Relaxed crystal structures

CaAg4MgO4 (P63/mmc), relaxed in r2SCAN:
{"group": "P6_3/mmc", "cell": {"a": 3.2, "c": 29.799}, "sites": [["Ag", "4f", "1/3", "2/3", 0.0862], ["Ag", "4f", "1/3", "2/3", 0.6561], ["Ca", "2c", "1/3", "2/3", 0.25], ["Mg", "2a", 0, 0, 0], ["O", "4e", 0, 0, 0.2039], ["O", "4f", "1/3", "2/3", 0.5362]]}

CaAg4MgO4 (P-1), relaxed in r2SCAN:
{"group": "P-1", "cell": {"a": 6.859, "b": 7.191, "c": 6.552, "alpha": 101.1, "beta": 81.46, "gamma": 82.18}, "sites": [["Ca", "2i", 0.1032, 0.1542, 0.1385], ["Mg", "2i", 0.0851, 0.1525, 0.6367], ["O", "2i", 0.8655, 0.1723, 0.905], ["O", "2i", 0.864, 0.1412, 0.4313], ["O", "2i", 0.2613, 0.2345, 0.8506], ["O", "2i", 0.2474, 0.2525, 0.4101], ["Ag", "2i", 0.564, 0.1956, 0.8585], ["Ag", "2i", 0.5526, 0.1746, 0.4027], ["Ag", "2i", 0.7844, 0.4699, 1.0408], ["Ag", "2i", 0.7864, 0.4506, 0.5203]]}

CaAg4MgO4 (P-3m1), relaxed in r2SCAN:
{"group": "P-3m1", "cell": {"a": 3.182, "c": 119.97}, "sites": [["O", "1a", 0, 0, 0], ["Mg", "2d", "1/3", "2/3", 0.0099], ["O", "2d", "2/3", "1/3", 0.0197], ["Mg", "2c", 0, 0, 0.0296], ["O", "2d", "1/3", "2/3", 0.0395], ["Mg", "2d", "2/3", "1/3", 0.0493], ["O", "2c", 0, 0, 0.0592], ["Mg", "2d", "1/3", "2/3", 0.0691], ["O", "2d", "2/3", "1/3", 0.0789], ["Ca", "2c", 0, 0, 0.0909], ["O", "2d", "1/3", "2/3", 0.1028], ["Ca", "2d", "2/3", "1/3", 0.1148], ["O", "2c", 0, 0, 0.1267], ["Ca", "2d", "1/3", "2/3", 0.1387], ["O", "2d", "2/3", "1/3", 0.1506], ["Ca", "2c", 0, 0, 0.1626], ["O", "2d", "1/3", "2/3", 0.1738], ["Ag", "2d", "2/3", "1/3", 0.1859], ["Ag", "2d", "1/3", "2/3", 0.2034], ["O", "2c", 0, 0, 0.2152], ["Ag", "2d", "2/3", "1/3", 0.2269], ["Ag", "2d", "1/3", "2/3", 0.244], ["O", "2c", 0, 0, 0.2558], ["Ag", "2d", "2/3", "1/3", 0.2675], ["Ag", "2d", "1/3", "2/3", 0.2847], ["O", "2c", 0, 0, 0.2965], ["Ag", "2d", "2/3", "1/3", 0.3082], ["Ag", "2d", "1/3", "2/3", 0.3254], ["O", "2c", 0, 0, 0.3372], ["Ag", "2d", "2/3", "1/3", 0.3489], ["Ag", "2d", "1/3", "2/3", 0.3661], ["O", "2c", 0, 0, 0.3779], ["Ag", "2d", "2/3", "1/3", 0.3896], ["Ag", "2d", "1/3", "2/3", 0.4068], ["O", "2c", 0, 0, 0.4186], ["Ag", "2d", "2/3", "1/3", 0.4303], ["Ag", "2d", "1/3", "2/3", 0.4475], ["O", "2c", 0, 0, 0.4593], ["Ag", "2d", "2/3", "1/3", 0.471], ["Ag", "2d", "1/3", "2/3", 0.4883], ["O", "1b", 0, 0, 0.5]]}

CaAg4MgO4 (P-1), relaxed in r2SCAN:
{"group": "P-1", "cell": {"a": 5.565, "b": 5.477, "c": 40.86, "alpha": 91.23, "beta": 87.21, "gamma": 120.79}, "sites": [["O", "1a", 0, 0, 0], ["O", "2i", 0.3321, 0.6674, -0.0002], ["Mg", "2i", 0.3195, -0.0006, 0.0287], ["Mg", "2i", 0.9958, 0.3291, 0.0291], ["Mg", "2i", 0.6623, 0.6697, 0.0294], ["O", "2i", 0.6686, -0.0043, 0.0583], ["O", "2i", 0.9873, 0.6844, 0.0584], ["O", "2i", 0.3056, 0.3218, 0.0577], ["Mg", "2i", 0.9805, 0.0025, 0.0896], ["Ca", "2i", 0.305, 0.665, 0.0928], ["Ca", "2i", 0.642, 0.3303, 0.0912], ["O", "2i", 0.2627, 0.0054, 0.1216], ["O", "2i", 0.9501, 0.2897, 0.1208], ["O", "2i", 0.6313, 0.6652, 0.1245], ["Ag", "2i", 0.7187, -0.0035, 0.1593], ["Ag", "2i", 0.0339, 0.6467, 0.1597], ["Ag", "2i", 0.3733, 0.318, 0.1583], ["O", "2i", 0.1794, 0.0186, 0.1975], ["O", "2i", 0.471, 0.6397, 0.1916], ["O", "2i", 0.7892, 0.3064, 0.1979], ["Ag", "2i", 0.4638, 0.0169, 0.2288], ["Ca", "2i", 0.1344, 0.3532, 0.2317], ["Ca", "2i", 0.7868, 0.676, 0.2298], ["O", "2i", 0.7483, 0.0186, 0.2592], ["O", "2i", 0.1382, 0.7202, 0.2591], ["O", "2i", 0.4501, 0.3659, 0.2659], ["Ag", "2i", 0.0983, 0.008, 0.2994], ["Ag", "2i", 0.4223, 0.6848, 0.3016], ["Ag", "2i", 0.7619, 0.3464, 0.3007], ["Ag", "2i", 0.7757, 0.013, 0.3535], ["Ag", "2i", 0.0695, 0.701, 0.3538], ["Ag", "2i", 0.3787, 0.3179, 0.3535], ["O", "2i", 0.3921, 0.678, 0.386], ["O", "2i", 0.7207, 0.3378, 0.3862], ["Ag", "2i", 0.3501, 0.005, 0.4181], ["Ag", "2i", 0.0416, 0.3185, 0.4182], ["Ag", "2i", 0.7281, 0.6934, 0.4183], ["Ag", "2i", 0.654, 0.0022, 0.4709], ["Ag", "2i", 0.0143, 0.6431, 0.4708], ["Ag", "2i", 0.3727, 0.3602, 0.4708], ["O", "1b", 0, 0, 0.5]]}

CaAg4MgO4 (C2221), relaxed in r2SCAN:
{"group": "C222_1", "cell": {"a": 8.769, "b": 8.797, "c": 8.159}, "sites": [["Ag", "8c", 0.1303, 0.1135, 0.1283], ["Ag", "8c", 0.1329, 0.3579, 0.3658], ["Ca", "4b", 0, 0.6961, 0.25], ["Mg", "4a", 0.8071, 0, 0], ["O", "8c", 0.058, 0.1802, 0.5194], ["O", "8c", 0.1971, 0.4648, 0.7926]]}

CaAg4MgO4 (P21), relaxed in r2SCAN:
{"group": "P2_1", "cell": {"a": 8.187, "b": 6.079, "c": 6.288, "beta": 90.41}, "sites": [["Mg", "2a", 0.8828, 0.805, 0.5542], ["Ca", "2a", 0.3657, 0.2046, 0.9432], ["O", "2a", 0.3889, 0.8392, 0.986], ["O", "2a", 0.921, 0.1276, 0.5147], ["O", "2a", 0.3304, 0.2432, 0.5859], ["O", "2a", 0.8562, 0.764, 0.8632], ["Ag", "2a", -0.001, 0.0085, 0.0096], ["Ag", "2a", 0.4955, 0.9909, 0.4933], ["Ag", "2a", 0.7598, 0.249, 0.7538], ["Ag", "2a", 0.2426, 0.7319, 0.7307]]}

CaAg4MgO4 (C2), relaxed in r2SCAN:
{"group": "C2", "cell": {"a": 8.465, "b": 9.431, "c": 5.971, "beta": 133.38}, "sites": [["Ag", "4c", 0.0041, 0, 0.7609], ["Ag", "4c", 0.2419, 0.7439, 0.2198], ["Ca", "2a", 0, 0.43, 0], ["Mg", "2b", 0, 0.5285, 0.5], ["O", "4c", 0.1778, 0.5804, 0.9351], ["O", "4c", 0.1963, 0.4107, 0.5027]]}
